Relaxed surfaces of Bi4Ti3O12 (Pc)

Miller indices refer to the conventional cell with roughly a = 16.6 Å, b = 5.4 Å, c = 5.4 Å, beta = 99.4°. A slab's termination, or an adsorbate's site, needn't be the most stable one. Unless it was free, the lattice is the bulk crystal's, which may come from another functional.

A (110) slab (16 Bi, 48 O and 12 Ti atoms), relaxed in r2SCAN with the first 28 atoms held:
76
Lattice="5.4639 0 0 2.719 17.4267 0 0 0 25.0149" pbc="T T F"
Bi 5.44 15.745 10.863
O 3.224 15.333 11.075
O 7.1 12.943 11.199
O 1.392 4.555 11.398
Ti 5.728 8.788 11.428
Ti 0.26 0.268 11.476
O 4.124 4.52 11.505
O 4.368 12.854 11.474
O 5.758 2 11.737
Bi 2.733 10.731 12.052
Bi 2.627 2.96 12.238
O 1.992 8.563 12.49
O 5.974 10.814 12.493
O 4.619 17.141 12.522
Ti 5.692 12.774 12.732
O 7.35 17.023 12.884
O 4.724 8.4 12.989
O 5.956 14.709 12.984
Bi 5.334 5.311 13.258
Bi 2.708 14.917 13.398
O 3.052 6.197 13.752
O 7.43 12.66 13.895
O 1.392 3.712 13.971
Ti 2.996 7.955 13.979
O 4.124 3.678 14.074
Ti 5.711 16.852 14.055
O 3.242 10.218 14.315
O 4.698 12.537 14.273
O 6.29 15.484 6.429
O 5.983 12.508 7.268
Bi 7.814 16.468 7.449
O 3.773 0.638 7.638
Ti 5.905 14.203 7.7
O 4.584 9.919 7.985
Bi 5.367 6.947 8.318
O 3.025 7.81 8.651
O 1.298 5.381 8.846
O 7.343 14.718 8.793
O 4.145 5.34 8.905
O 4.603 14.377 8.963
Ti 3.159 9.527 9.056
Bi 5.435 11.503 9.122
O 3.21 11.916 9.231
Ti 3.013 1.058 9.257
O 1.52 0.113 9.827
O 2.92 2.723 9.773
Bi 5.438 3.792 9.847
O 6.966 9.778 10.11
Ti 3.002 13.538 10.149
O 4.231 0.174 10.288
Bi 2.673 6.12 10.334
O 5.642 7.295 10.417
O 4.207 9.581 10.585
Bi 5.408 10.186 14.691
O 2.856 0.886 15.044
O 4.357 15.825 14.986
Bi 5.378 2.142 15.118
O 6.973 15.768 15.336
O 1.649 8.274 15.381
Ti 2.914 11.998 15.387
Bi 2.589 4.524 15.623
O 5.908 5.566 15.671
O 4.189 8.149 15.767
O 3.181 13.705 16.174
Bi 5.346 14.017 16.181
Ti 5.786 7.268 16.306
O 7.055 11.131 16.333
O 4.212 11.003 16.53
Ti 3.176 15.993 16.464
O 4.033 2.79 16.641
O 1.384 2.884 16.571
O 0.361 0.289 16.771
Bi 2.8 9.423 17.054
Bi 2.623 1.313 17.161
O 4.516 15.474 17.578
O 6.277 7.633 17.883

A (012) slab (40 Bi, 120 O and 30 Ti atoms), relaxed in r2SCAN with the first 68 atoms held:
190
Lattice="12.1222 0 0 -1.2372 16.7458 0 0 0 26.642" pbc="T T F"
O 5.44 0.843 11.213
O 3.14 7.327 11.256
O 9.101 7.32 11.306
O 7.176 9.619 11.415
O 5.744 15.306 11.383
Ti 5.015 3.196 11.5
Ti 7.445 11.372 11.473
Bi 1.256 13.424 11.544
O -0.575 15.287 11.512
Bi 10.813 6.001 11.636
O 7.898 13.596 11.85
O 4.773 4.881 11.912
Bi 4.954 8.544 11.881
Ti 7.431 15.525 12.055
Bi 2.465 1.03 12.175
O 1.074 2.884 12.228
O 11.391 9.483 12.337
O 3.595 11.366 12.301
O 6.795 2.859 12.398
O 0.724 7.145 12.463
O 6.688 7.138 12.511
O 9.187 11.331 12.535
O 8.465 0.618 12.73
Ti 8.669 3.018 12.702
Bi 2.542 5.838 12.74
Ti 11.072 11.192 12.689
Bi 4.902 13.245 12.751
O 8.942 4.741 12.857
O 3.526 15.649 12.94
O 9.233 15.623 13.118
O 10.569 2.345 13.186
Bi 8.378 8.349 13.198
O 4.351 2.333 13.264
O 0.906 11.682 13.279
Ti -1.068 15.344 13.272
Bi 6.145 0.854 13.364
O 6.695 11.662 13.415
O 10.841 13.366 13.408
O 0.611 0.486 13.625
O 4.271 6.963 13.719
O 10.433 6.97 13.668
O 2.346 9.263 13.827
O 0.914 14.949 13.796
Ti 0.185 2.839 13.912
Ti 2.616 11.015 13.886
O 6.718 14.93 13.925
Bi 5.983 5.644 14.049
Bi 8.549 13.067 13.957
O -0.057 4.524 14.324
Bi 0.124 8.187 14.293
O 3.069 13.24 14.262
Ti 2.601 15.168 14.467
Bi 9.757 0.673 14.587
O 8.366 2.527 14.641
O 6.562 9.126 14.749
O 10.887 11.009 14.713
O 1.966 2.502 14.81
O 1.858 6.781 14.924
O 8.016 6.788 14.875
O 4.358 10.975 14.947
O 3.635 0.261 15.142
Ti 3.839 2.661 15.114
Ti 6.242 10.835 15.102
Bi 9.835 5.481 15.153
Bi 0.072 12.888 15.163
O 4.113 4.384 15.269
O 10.819 15.293 15.353
Bi 3.549 7.992 15.61
Bi -0.06 2.016 7.362
O 10.688 7.748 7.457
O 8.933 10.331 7.474
O 1.218 12.065 7.545
O 10.864 3.669 7.581
O 4.453 7.793 7.593
O 5.856 1.702 7.701
O 4.257 3.795 7.739
O 6.789 12.148 7.74
Bi 2.326 13.782 7.803
O 7.252 16.512 7.795
O 0.863 16.644 7.991
Ti 6.079 3.755 8.115
O 6.51 5.44 8.14
Bi -0.083 6.4 8.15
Ti 8.576 11.928 8.093
O 1.525 2.939 8.423
O 8.1 3.019 8.352
Bi 5.873 9.024 8.405
Bi 3.677 1.878 8.467
O 10.569 12.402 8.528
O 8.45 14.076 8.524
O 3.959 12.61 8.649
Ti 8.698 15.921 8.646
O 10.672 1.155 8.747
O 1.773 7.495 8.732
O 7.801 7.876 8.733
Bi 9.752 8.913 8.927
Bi 3.704 6.455 9.015
O -0.06 9.937 9.041
Ti 0.162 11.667 8.988
Bi 5.942 13.621 9.012
O 10.623 15.517 8.969
Bi 7.284 1.073 9.073
Ti 9.737 3.568 9.082
O 4.196 15.614 9.06
O 0.895 14.053 9.385
O 9.61 5.285 9.485
Ti 0.262 16.019 9.484
O 5.867 3.373 9.901
O 4.216 9.937 9.944
O 8.396 11.633 9.914
Bi 7.476 6.239 10.046
O -0.503 7.293 10.049
O 5.51 7.588 10.049
O 11.547 3.292 10.172
O 1.852 11.644 10.212
Bi 9.985 13.66 10.24
Ti 1.299 3.378 10.302
Ti 3.688 11.596 10.286
O 1.136 0.998 10.393
O 8.242 16.069 10.433
O 1.637 5.056 10.54
Bi 1.159 8.616 10.547
O 3.284 2.647 10.664
O 1.923 16.1 10.68
O 5.757 12.176 10.778
Ti 3.777 15.773 10.759
O 9.17 2.666 10.87
Bi 11.009 1.311 10.965
O -0.569 12.082 11.018
O 3.535 13.727 11.094
O 5.745 1.993 15.649
O 11.634 1.954 15.635
Ti 6.27 14.872 15.632
O 4.435 15.256 15.648
Bi 1.351 0.44 15.66
O 1.8 11.261 15.804
O 8.159 11.355 15.774
O 5.942 12.987 15.841
O 5.488 6.644 16.103
O 11.464 6.792 16.172
O 6.73 16.711 16.214
O 9.486 8.902 16.289
Ti 9.951 10.689 16.311
Bi 3.744 12.706 16.273
Ti 7.459 2.424 16.356
O 8.131 14.375 16.36
O 1.88 14.583 16.455
Bi 7.444 7.952 16.623
Bi 0.975 5.411 16.651
O 10.532 12.693 16.723
O 7.299 4.18 16.791
Bi 4.982 0.361 17.032
Ti 9.908 14.923 17.035
O 3.512 2.137 17.1
O -0.414 10.039 17.167
O 6.024 10.404 17.165
Ti 11.195 2.439 17.344
O 11.231 4.195 17.286
O 9.475 16.608 17.437
O 9.284 2.149 17.466
Bi 4.863 5.161 17.497
O 9.032 6.483 17.574
O 3.254 6.669 17.604
Ti 1.355 10.76 17.586
Bi 7.648 12.527 17.654
O 3.325 10.847 17.76
Bi 11.032 7.989 17.92
O 6.844 1.544 17.959
O -0.492 14.679 18.13
Ti 1.352 14.682 18.137
Bi 8.607 0.206 18.224
O 9.294 11.073 18.199
O 0.969 12.391 18.225
O 0.569 1.958 18.265
O 0.686 6.714 18.382
O 5.672 14.749 18.437
O 1.619 16.488 18.47
Ti 2.402 1.629 18.596
Bi 8.175 4.922 18.608
Ti 4.84 10.406 18.555
O 9.162 13.94 18.648
O 6.417 5.958 18.776
O 1.489 9.297 18.769
Bi 10.792 12.573 18.879
O 2.944 14.109 19.168
O 4.444 8.84 19.27
Bi 2.542 7.646 19.387
Ti 4.65 13.789 19.438
O 5.198 12.071 19.503
O 2.968 2.383 19.944

A (110) slab (16 Bi, 48 O and 12 Ti atoms), relaxed in r2SCAN with the first 30 atoms held:
76
Lattice="5.4639 0 0 2.719 17.4267 0 0 0 27.0537" pbc="T T F"
Bi 5.465 11.571 11.518
O 3.026 2.658 11.762
Bi 5.359 3.728 11.924
O 1.631 0.148 11.965
O 4.363 0.094 12.131
O 1.602 9.802 12.203
Ti 2.96 13.622 12.175
Bi 2.602 6.228 12.489
O 4.334 9.707 12.493
O 5.784 7.235 12.613
Bi 5.44 15.745 12.902
O 3.224 15.333 13.114
O 7.1 12.943 13.238
O 1.392 4.555 13.437
Ti 0.26 0.268 13.514
O 4.124 4.52 13.544
Ti 5.728 8.788 13.467
O 4.368 12.854 13.512
O 5.758 2 13.776
Bi 2.733 10.731 14.091
Bi 2.627 2.96 14.277
O 1.992 8.563 14.529
O 5.974 10.814 14.532
O 4.619 17.141 14.561
Ti 5.692 12.774 14.771
O 7.35 17.023 14.922
O 4.724 8.4 15.028
O 5.956 14.709 15.023
Bi 5.334 5.311 15.297
Bi 2.708 14.917 15.437
O 4.512 11.027 7.612
O 5.516 8.251 8.08
O 6.57 15.148 8.447
Ti 5.654 9.87 8.504
Bi 3.016 12.17 8.543
O 3.913 14.182 8.688
O 2.009 10.072 9.312
O 5.97 12.417 9.511
O 3.653 0.33 9.595
Ti 5.513 14.151 9.555
Bi 7.956 16.161 9.55
O 4.759 9.888 10.14
Bi 5.39 6.901 10.356
O 2.938 7.792 10.773
Ti 2.97 9.541 10.798
O 1.322 5.385 10.971
O 3.269 12.025 10.996
O 7.338 14.602 10.954
O 4.128 5.358 11.084
Ti 3.086 0.963 11.17
O 4.709 14.331 11.274
O 2.011 12.614 15.982
Ti 5.723 16.728 16.031
O 3.382 6.268 16.143
Ti 2.803 7.982 16.05
O 4.216 3.711 16.217
O 1.449 3.786 16.209
O 4.685 12.593 16.377
Bi 5.595 9.724 16.599
O 3.198 9.896 16.671
O 4.354 15.851 16.992
O 3.006 0.803 17.09
O 1.341 7.913 17.077
Bi 5.522 2.075 17.195
O 7.075 15.722 17.326
Ti 2.763 11.601 17.394
Bi 2.833 4.405 17.771
O 6.666 11.359 18.223
Bi 5.356 13.253 18.347
Ti 3.142 16.004 18.365
O 1.515 2.825 18.678
O 4.145 2.812 18.661
O 3.853 11.92 18.795
O 0.619 0.31 18.942
Bi 2.704 1.174 19.18
O 3.702 14.685 19.342

A (110) slab (24 Bi, 72 O and 18 Ti atoms), relaxed in r2SCAN with the first 30 atoms held:
114
Lattice="5.4639 0 0 2.719 17.4267 0 0 0 32.1968" pbc="T T F"
Bi 2.733 10.731 14.091
Bi 2.627 2.96 14.277
O 1.992 8.563 14.529
O 5.974 10.814 14.532
O 4.619 17.141 14.561
Ti 5.692 12.774 14.771
O 7.35 17.023 14.922
O 4.724 8.4 15.028
O 5.956 14.709 15.023
Bi 5.334 5.311 15.297
Bi 2.708 14.917 15.437
O 3.052 6.197 15.791
O 7.43 12.66 15.934
O 1.392 3.712 16.009
Ti 2.996 7.955 16.018
O 4.124 3.678 16.113
Ti 5.711 16.852 16.094
O 4.698 12.537 16.312
O 3.242 10.218 16.354
Bi 5.465 9.891 16.661
O 3.026 0.978 16.905
Bi 5.359 2.049 17.067
O 4.35 15.895 17.108
O 1.602 8.122 17.347
Ti 2.96 11.942 17.318
O 7.082 15.841 17.274
Bi 2.602 4.548 17.632
O 4.334 8.027 17.636
O 5.784 5.555 17.756
Bi 5.44 14.065 18.045
O 4.482 11.079 7.664
O 5.44 8.301 8.068
O 6.428 15.345 8.398
Ti 5.586 9.905 8.545
Bi 2.916 12.203 8.527
O 3.824 14.213 8.589
O 1.929 10.118 9.357
Bi 7.886 16.331 9.433
O 5.97 12.569 9.506
Ti 5.399 14.27 9.459
O 3.704 0.479 9.711
O 4.7 9.907 10.199
Bi 5.311 6.961 10.299
O 2.921 7.833 10.74
Ti 2.898 9.581 10.841
O 1.242 5.384 10.919
O 3.227 12.154 10.859
O 7.258 14.842 10.911
O 4.083 5.329 10.971
O 4.599 14.451 11.181
Ti 3.034 1.002 11.301
Bi 5.403 11.667 11.479
O 1.541 0.044 11.901
O 2.967 2.693 11.851
Bi 5.386 3.806 11.879
Ti 2.869 13.802 12.014
O 1.555 9.907 12.24
O 4.26 0.177 12.357
Bi 2.619 6.14 12.363
O 5.631 7.404 12.469
O 4.213 9.788 12.623
Bi 5.439 15.679 12.866
O 7.101 12.977 13.137
O 3.206 15.29 13.24
Ti 5.674 8.898 13.421
Ti 0.293 0.26 13.509
O 1.361 4.541 13.501
O 4.388 12.862 13.518
O 4.157 4.54 13.576
O 0.395 1.963 13.88
O 3.228 13.63 18.261
O 7.156 11.154 18.49
O 1.412 2.838 18.606
Ti 5.71 7.076 18.603
Ti 2.984 15.975 18.632
O 4.162 2.871 18.746
O 4.393 11.09 18.82
O 0.433 0.288 18.966
Bi 2.756 9.12 19.101
Bi 2.559 1.2 19.34
O 2.025 6.753 19.473
O 4.698 15.436 19.727
O 6.037 9.084 20.057
Ti 5.723 11.101 20.089
O 6.016 13.022 20.128
O 7.409 15.338 20.092
O 4.786 6.639 20.186
Bi 5.309 3.762 20.318
Bi 2.803 13.071 20.559
O 3.331 4.541 21.023
Ti 2.925 6.323 20.96
O 2.006 11.079 21.229
Ti 5.822 15.005 21.186
O 1.623 1.964 21.268
O 4.435 2.139 21.433
O 3.198 8.382 21.489
O 4.649 11.108 21.649
Bi 5.685 7.978 21.995
O 4.429 14.105 22.132
O 1.623 6.351 22.213
Bi 0.095 0.423 22.283
O 5.774 16.485 22.257
O 7.157 13.96 22.428
Ti 2.855 9.903 22.458
Bi 2.873 2.7 22.838
O 6.749 9.502 23.249
Ti 3.206 14.245 23.462
Bi 5.337 11.514 23.664
O 1.505 1.133 23.803
O 4.13 1.112 23.763
O 3.96 9.992 23.91
O 3.387 15.938 24.09
Bi 5.434 16.925 24.322
O 3.713 12.826 24.418
